Relaxed structures from a DFT study of Al(CH3CH(CH2)CH3)2F adsorbed on Al/Co-terminated CoAl(110)

They can include metastable forms and reference structures, such as a clean host or a free molecule. Learned potentials proposed many of the starting structures, and made any amorphous part.

A slab (Al57C8Co56FH18), relaxed in rev-vdW-DF2 with the first 56 atoms held:
140
Lattice="13.9062 0 0 -4.6354 11.472 0 0 0 25" pbc="T T F"
Al 0 0 6
Al 6.953 0 6
Co 4.635 0.819 6
Co 11.589 0.819 6
Al 2.318 1.639 6
Al 9.271 1.639 6
Co 0 2.458 6
Co 6.953 2.458 6
Al 4.635 3.278 6
Al 11.589 3.278 6
Co 2.318 4.097 6
Co 9.271 4.097 6
Al 0 4.917 6
Al 6.953 4.917 6
Co -2.318 5.736 6
Co 4.635 5.736 6
Al 2.318 6.555 6
Al 9.271 6.555 6
Co 0 7.375 6
Co 6.953 7.375 6
Al -2.318 8.194 6
Al 4.635 8.194 6
Co 2.318 9.014 6
Co 9.271 9.014 6
Al 0 9.833 6
Al 6.953 9.833 6
Co -2.318 10.653 6
Co 4.635 10.653 6
Al 3.477 0 8.007
Al 10.43 0 8.007
Co 1.159 0.819 8.007
Co 8.112 0.819 8.007
Al 5.794 1.639 8.007
Al 12.747 1.639 8.007
Co 3.477 2.458 8.007
Co 10.43 2.458 8.007
Al 1.159 3.278 8.007
Al 8.112 3.278 8.007
Co -1.159 4.097 8.007
Co 5.794 4.097 8.007
Al 3.477 4.917 8.007
Al 10.43 4.917 8.007
Co 1.159 5.736 8.007
Co 8.112 5.736 8.007
Al -1.159 6.555 8.007
Al 5.794 6.555 8.007
Co 3.477 7.375 8.007
Co 10.43 7.375 8.007
Al 1.159 8.194 8.007
Al 8.112 8.194 8.007
Co -1.159 9.014 8.007
Co 5.794 9.014 8.007
Al -3.477 9.833 8.007
Al 3.477 9.833 8.007
Co 1.159 10.653 8.007
Co 8.112 10.653 8.007
Al 6.958 0 10.016
Co 4.647 0.815 9.988
Co 11.576 0.842 10.021
Al 2.326 1.64 10.005
Al 9.28 1.648 10.045
Co -0.002 2.468 10.031
Co 6.957 2.456 9.988
Al 4.632 3.277 10.004
Al 11.587 3.279 10.037
Co 2.299 4.097 10.006
Co 9.277 4.085 10.005
Al -0.02 4.899 10.041
Al 6.941 4.919 10.005
Co -2.311 5.731 9.995
Co 4.629 5.735 9.997
Al 2.325 6.561 9.994
Al 9.263 6.57 10.008
Co 0.005 7.367 9.986
Co 6.946 7.374 9.995
Al -2.312 8.203 10.003
Al 4.632 8.195 10.018
Co 2.32 9.015 9.996
Co 9.272 9.013 9.991
Al 0.004 9.833 10.014
Al 6.951 9.825 10.005
Co -2.31 10.655 9.985
Co 4.636 10.658 9.991
Al -4.627 11.461 10.003
Co 1.187 0.819 11.913
Co 8.117 0.814 11.947
Co 3.494 2.45 11.915
Co 5.768 4.1 11.937
Co 8.081 5.744 11.922
Co 1.158 5.757 11.928
Co 3.46 7.372 11.938
Co 10.444 7.418 11.929
Co -1.165 9.025 11.93
Co 5.8 8.997 11.94
Co 8.108 10.619 11.922
Co 1.17 10.651 11.944
Al 8.06 3.306 12.05
Al 10.372 5.017 12.024
Al 3.491 0 12.127
Al 12.813 1.549 12.053
Al 5.795 1.636 12.132
Co -1.26 4.098 12.063
Al 3.452 4.908 12.108
Al -1.149 6.581 12.099
Al 5.776 6.551 12.136
Al 1.14 8.194 12.126
Al 8.117 8.184 12.14
Al 3.48 9.822 12.133
Al -3.475 9.854 12.134
Al 5.803 11.423 12.08
Co 10.492 2.474 12.185
Al 1.194 3.25 12.273
H 9.693 2.477 13.655
C 11.946 2.822 13.685
H -1.505 3.861 13.864
H 12.675 2.112 14.138
Al 0.984 5.364 14.138
F 1.101 3.57 14.293
C 10.624 2.68 14.415
H 10.245 4.846 14.582
H 10.96 0.547 14.798
H -1.744 6.548 15.029
H 0.212 8.116 15.012
C 10.18 3.924 15.183
C 10.576 1.441 15.314
H 9.139 3.829 15.525
H 9.547 1.232 15.642
C 0.878 6.246 15.895
C -1.478 7.156 15.912
C 0.008 7.517 15.925
H -2.115 8.053 15.887
H 10.828 4.053 16.066
H 1.928 6.504 16.138
H 11.198 1.614 16.207
H 0.551 5.539 16.68
H -1.74 6.571 16.811
C 0.338 8.408 17.126
H 1.395 8.712 17.114
H -0.279 9.321 17.126
H 0.151 7.871 18.071

A slab (Al57C8Co56FH18), relaxed in rev-vdW-DF2 with the first 56 atoms held:
140
Lattice="13.9062 0 0 -4.6354 11.472 0 0 0 25" pbc="T T F"
Al 0 0 6
Al 6.953 0 6
Co 4.635 0.819 6
Co 11.589 0.819 6
Al 2.318 1.639 6
Al 9.271 1.639 6
Co 0 2.458 6
Co 6.953 2.458 6
Al 4.635 3.278 6
Al 11.589 3.278 6
Co 2.318 4.097 6
Co 9.271 4.097 6
Al 0 4.917 6
Al 6.953 4.917 6
Co -2.318 5.736 6
Co 4.635 5.736 6
Al 2.318 6.555 6
Al 9.271 6.555 6
Co 0 7.375 6
Co 6.953 7.375 6
Al -2.318 8.194 6
Al 4.635 8.194 6
Co 2.318 9.014 6
Co 9.271 9.014 6
Al 0 9.833 6
Al 6.953 9.833 6
Co -2.318 10.653 6
Co 4.635 10.653 6
Al 3.477 0 8.007
Al 10.43 0 8.007
Co 1.159 0.819 8.007
Co 8.112 0.819 8.007
Al 5.794 1.639 8.007
Al 12.747 1.639 8.007
Co 3.477 2.458 8.007
Co 10.43 2.458 8.007
Al 1.159 3.278 8.007
Al 8.112 3.278 8.007
Co -1.159 4.097 8.007
Co 5.794 4.097 8.007
Al 3.477 4.917 8.007
Al 10.43 4.917 8.007
Co 1.159 5.736 8.007
Co 8.112 5.736 8.007
Al -1.159 6.555 8.007
Al 5.794 6.555 8.007
Co 3.477 7.375 8.007
Co 10.43 7.375 8.007
Al 1.159 8.194 8.007
Al 8.112 8.194 8.007
Co -1.159 9.014 8.007
Co 5.794 9.014 8.007
Al -3.477 9.833 8.007
Al 3.477 9.833 8.007
Co 1.159 10.653 8.007
Co 8.112 10.653 8.007
Al 0.004 0.002 10.02
Al 6.953 0.003 10.013
Co 4.637 0.821 9.992
Co 11.59 0.818 9.978
Al 2.32 1.641 10.023
Al 9.274 1.642 10.011
Co 0.004 2.452 10.002
Co 6.954 2.458 9.993
Al 4.639 3.279 10.012
Al 11.588 3.275 10.012
Co 2.322 4.097 9.992
Co 9.269 4.098 9.988
Al 0.001 4.916 10.017
Al 6.949 4.916 10.009
Co -2.313 5.73 9.988
Co 4.632 5.737 9.994
Al 2.314 6.553 10.01
Al 9.271 6.556 10.014
Co 0.001 7.374 9.993
Co 6.957 7.387 10.027
Al -2.316 8.195 10.001
Al 4.638 8.193 10.022
Co 2.314 9.012 9.988
Co 9.26 9.007 10.006
Al -0.001 9.831 10.012
Al 6.949 9.826 10.034
Co -2.321 10.661 9.997
Co 4.64 10.651 9.996
Co 8.13 0.818 11.934
Co 3.495 2.466 11.934
Co 10.427 2.465 11.934
Co -1.163 4.083 11.938
Co 5.796 4.091 11.94
Co 1.164 5.74 11.941
Co 8.104 5.728 11.919
Co 3.456 7.367 11.93
Co 10.459 7.367 11.907
Co -1.172 9.012 11.932
Co 1.155 10.651 11.934
Co 8.112 10.651 11.949
Co 1.164 0.831 11.981
Co 5.777 9.01 11.986
Al 10.461 0.014 12.116
Al 5.809 1.635 12.131
Al 12.729 1.617 12.123
Al 1.16 3.294 12.104
Al 8.113 3.277 12.132
Al 3.48 4.916 12.135
Al 10.428 4.917 12.121
Al -1.15 6.545 12.131
Al 5.789 6.542 12.115
Al 1.144 8.196 12.132
Al -3.491 9.831 12.089
Al 3.458 9.839 12.076
Al -1.148 11.465 12.099
Al 8.139 8.181 12.34
H 1.196 0.801 13.882
H 5.444 9.171 13.949
F 8.309 8.349 14.203
Al 8.178 10.211 14.394
H 3.796 10.854 14.838
C 1.148 0.672 15.032
H 3.257 0.121 15.134
H 13.098 1.656 15.119
H 3.209 9.177 15.055
C 5.392 9.373 15.092
H -3.245 9.992 15.067
H 2.965 1.882 15.201
H 0.571 2.77 15.289
C -4.021 10.746 15.307
H 6.098 11.413 15.344
H 4.83 7.289 15.393
C 3.985 9.9 15.36
C 6.484 10.381 15.445
C 2.578 0.899 15.518
C 0.207 1.76 15.538
H 6.58 7.591 15.565
C 5.583 8.009 15.754
H 3.863 10.089 16.44
H -4.207 10.647 16.396
H 6.753 10.265 16.514
H 2.612 0.853 16.619
H 0.117 1.694 16.635
H 5.455 8.109 16.845

A slab (Al57C8Co56FH18), relaxed in rev-vdW-DF2 with the first 56 atoms held:
140
Lattice="13.9062 0 0 -4.6354 11.472 0 0 0 25" pbc="T T F"
Al 0 0 6
Al 6.953 0 6
Co 4.635 0.819 6
Co 11.589 0.819 6
Al 2.318 1.639 6
Al 9.271 1.639 6
Co 0 2.458 6
Co 6.953 2.458 6
Al 4.635 3.278 6
Al 11.589 3.278 6
Co 2.318 4.097 6
Co 9.271 4.097 6
Al 0 4.917 6
Al 6.953 4.917 6
Co -2.318 5.736 6
Co 4.635 5.736 6
Al 2.318 6.555 6
Al 9.271 6.555 6
Co 0 7.375 6
Co 6.953 7.375 6
Al -2.318 8.194 6
Al 4.635 8.194 6
Co 2.318 9.014 6
Co 9.271 9.014 6
Al 0 9.833 6
Al 6.953 9.833 6
Co -2.318 10.653 6
Co 4.635 10.653 6
Al 3.477 0 8.007
Al 10.43 0 8.007
Co 1.159 0.819 8.007
Co 8.112 0.819 8.007
Al 5.794 1.639 8.007
Al 12.747 1.639 8.007
Co 3.477 2.458 8.007
Co 10.43 2.458 8.007
Al 1.159 3.278 8.007
Al 8.112 3.278 8.007
Co -1.159 4.097 8.007
Co 5.794 4.097 8.007
Al 3.477 4.917 8.007
Al 10.43 4.917 8.007
Co 1.159 5.736 8.007
Co 8.112 5.736 8.007
Al -1.159 6.555 8.007
Al 5.794 6.555 8.007
Co 3.477 7.375 8.007
Co 10.43 7.375 8.007
Al 1.159 8.194 8.007
Al 8.112 8.194 8.007
Co -1.159 9.014 8.007
Co 5.794 9.014 8.007
Al -3.477 9.833 8.007
Al 3.477 9.833 8.007
Co 1.159 10.653 8.007
Co 8.112 10.653 8.007
Al 0 0.012 10.003
Al 6.949 -0.001 10.014
Co 4.632 0.818 9.994
Co 11.588 0.817 9.99
Al 2.321 1.639 10.02
Al 9.268 1.63 10.001
Co 0.009 2.459 9.995
Co 6.951 2.467 9.985
Al 4.63 3.273 9.997
Al 11.599 3.262 10.007
Co 2.325 4.097 9.997
Co 9.271 4.107 10.005
Al 0.011 4.916 10.007
Al 6.971 4.934 10.044
Co 4.654 5.734 10.011
Co 11.574 5.754 10.021
Al 2.321 6.556 10.004
Al 9.268 6.56 10.036
Co -0.005 7.375 9.991
Co 6.949 7.359 10.017
Al -2.328 8.187 10.045
Al 4.628 8.191 10.006
Co 2.306 9.018 9.988
Co 9.282 9.002 10.004
Al -0.005 9.831 10.014
Al 6.944 9.842 10.002
Co -2.316 10.649 9.988
Co 4.629 10.649 9.987
Co 1.151 0.833 11.942
Co 8.12 0.807 11.929
Co 10.409 2.425 11.924
Co 3.494 2.46 11.939
Co -1.123 4.087 11.923
Co 5.801 4.071 11.943
Co 1.189 5.73 11.936
Co 3.463 7.38 11.914
Co -1.156 9.009 11.945
Co 5.761 9.027 11.916
Co 1.142 10.651 11.942
Co 8.118 10.682 11.921
Al 10.496 4.815 12.047
Al 8.043 8.276 12.023
Al -3.486 9.883 12.05
Al 3.471 0.007 12.132
Al 5.811 1.635 12.112
Al 12.738 1.649 12.136
Al 1.179 3.28 12.135
Al 8.104 3.255 12.086
Al 3.505 4.924 12.114
Co 8.165 5.804 12.063
Al -1.107 6.529 12.082
Al 1.163 8.192 12.133
Al 3.458 9.832 12.128
Al 5.795 11.46 12.136
Co 10.398 7.316 12.185
Al 5.762 6.59 12.306
C 9.594 6.053 13.68
H 10.637 8.074 13.661
H 8.467 5.941 13.867
H 10.05 5.137 14.122
Al 6.008 4.459 14.159
F 5.832 6.272 14.269
C 10.147 7.256 14.417
H 8.198 8.273 14.585
H 7.119 1.493 14.789
H -1.845 6.258 14.804
H 8.79 3.386 15.077
C 9.1 8.065 15.183
C -2.573 6.903 15.32
H 9.508 9.032 15.515
H -2.051 7.81 15.657
C 6.98 1.477 15.885
C 6.157 3.882 16.048
H 5.959 1.115 16.086
H 8.785 7.494 16.071
C 8.632 3.351 16.171
H 10.968 6.363 16.209
H 7.69 0.737 16.285
H 5.149 3.509 16.318
C 7.218 2.861 16.491
H 9.399 2.675 16.58
H 8.812 4.359 16.579
H 6.286 4.825 16.613
H 7.145 2.758 17.591

A slab (Al57C8Co56FH18), relaxed in rev-vdW-DF2 with the first 56 atoms held:
140
Lattice="13.9062 0 0 -4.6354 11.472 0 0 0 25" pbc="T T F"
Al 0 0 6
Al 6.953 0 6
Co 4.635 0.819 6
Co 11.589 0.819 6
Al 2.318 1.639 6
Al 9.271 1.639 6
Co 0 2.458 6
Co 6.953 2.458 6
Al 4.635 3.278 6
Al 11.589 3.278 6
Co 2.318 4.097 6
Co 9.271 4.097 6
Al 0 4.917 6
Al 6.953 4.917 6
Co -2.318 5.736 6
Co 4.635 5.736 6
Al 2.318 6.555 6
Al 9.271 6.555 6
Co 0 7.375 6
Co 6.953 7.375 6
Al -2.318 8.194 6
Al 4.635 8.194 6
Co 2.318 9.014 6
Co 9.271 9.014 6
Al 0 9.833 6
Al 6.953 9.833 6
Co -2.318 10.653 6
Co 4.635 10.653 6
Al 3.477 0 8.007
Al 10.43 0 8.007
Co 1.159 0.819 8.007
Co 8.112 0.819 8.007
Al 5.794 1.639 8.007
Al 12.747 1.639 8.007
Co 3.477 2.458 8.007
Co 10.43 2.458 8.007
Al 1.159 3.278 8.007
Al 8.112 3.278 8.007
Co -1.159 4.097 8.007
Co 5.794 4.097 8.007
Al 3.477 4.917 8.007
Al 10.43 4.917 8.007
Co 1.159 5.736 8.007
Co 8.112 5.736 8.007
Al -1.159 6.555 8.007
Al 5.794 6.555 8.007
Co 3.477 7.375 8.007
Co 10.43 7.375 8.007
Al 1.159 8.194 8.007
Al 8.112 8.194 8.007
Co -1.159 9.014 8.007
Co 5.794 9.014 8.007
Al -3.477 9.833 8.007
Al 3.477 9.833 8.007
Co 1.159 10.653 8.007
Co 8.112 10.653 8.007
Al 6.954 0 10.014
Al 13.904 0 10.012
Co 4.636 0.818 9.994
Co 11.586 0.824 9.992
Al 2.318 1.637 10.016
Al 9.271 1.639 10.016
Co 0.003 2.454 9.989
Co 6.95 2.459 9.993
Al 4.632 3.276 10.013
Al 11.588 3.28 10.006
Co 2.319 4.095 9.991
Co 9.264 4.104 10.002
Al -0.001 4.916 10.013
Al 6.951 4.917 10.025
Co -2.308 5.744 10.004
Co 4.633 5.734 9.992
Al 2.316 6.558 10.01
Al 9.266 6.551 10.016
Co -0.011 7.367 10.021
Co 6.957 7.37 10.002
Al -2.312 8.196 10.005
Al 4.636 8.196 10.017
Co 2.32 9.014 9.997
Co 9.271 9.016 9.977
Al 0.003 9.832 10.014
Al 6.954 9.836 10.011
Co -2.32 10.653 9.995
Co 4.636 10.654 9.996
Co 1.157 0.809 11.938
Co 8.109 0.816 11.94
Co 3.476 2.458 11.941
Co 10.433 2.472 11.935
Co -1.158 4.088 11.916
Co 5.778 4.089 11.937
Co 1.156 5.739 11.924
Co 3.474 7.374 11.938
Co 10.446 7.388 11.921
Co -1.162 9.013 11.923
Co 5.809 9.018 11.936
Co 1.164 10.654 11.938
Co 8.107 10.659 11.931
Co 8.107 5.739 11.984
Al 10.429 0.01 12.134
Al 5.791 1.634 12.133
Al 12.747 1.639 12.129
Al 1.158 3.274 12.123
Al 8.113 3.267 12.105
Al 3.466 4.916 12.13
Al 10.447 4.94 12.105
Al 5.782 6.563 12.104
Al 1.161 8.196 12.125
Al 8.143 8.208 12.111
Al -3.492 9.817 12.129
Al 3.485 9.83 12.135
Al -1.159 11.47 12.126
Al -1.154 6.532 12.388
H 8.161 5.779 13.883
F -1.35 6.674 14.251
Al 10.825 7.379 14.376
H -1.986 9.634 14.937
C 8.303 5.817 15.033
H -3.742 9.804 14.983
H 10.289 4.951 15.073
H 7.949 7.982 15.071
H 8.198 3.643 15.188
H 6.606 4.452 15.251
C 9.798 5.918 15.301
H 6.474 7.002 15.269
C -2.912 9.14 15.303
C 7.547 7.053 15.512
C 7.663 4.533 15.557
H 9.945 6.076 16.39
H 7.642 7.145 16.607
H 7.706 4.513 16.658
C -2.872 9.087 16.841
H -1.676 7.248 16.968
H -0.728 8.749 16.975
H -1.968 11.046 17.122
H -3.746 11.072 17.119
H 10.118 8.575 17.195
C -1.663 8.287 17.333
C -2.867 10.496 17.445
H -1.623 8.255 18.433
H -2.867 10.465 18.547
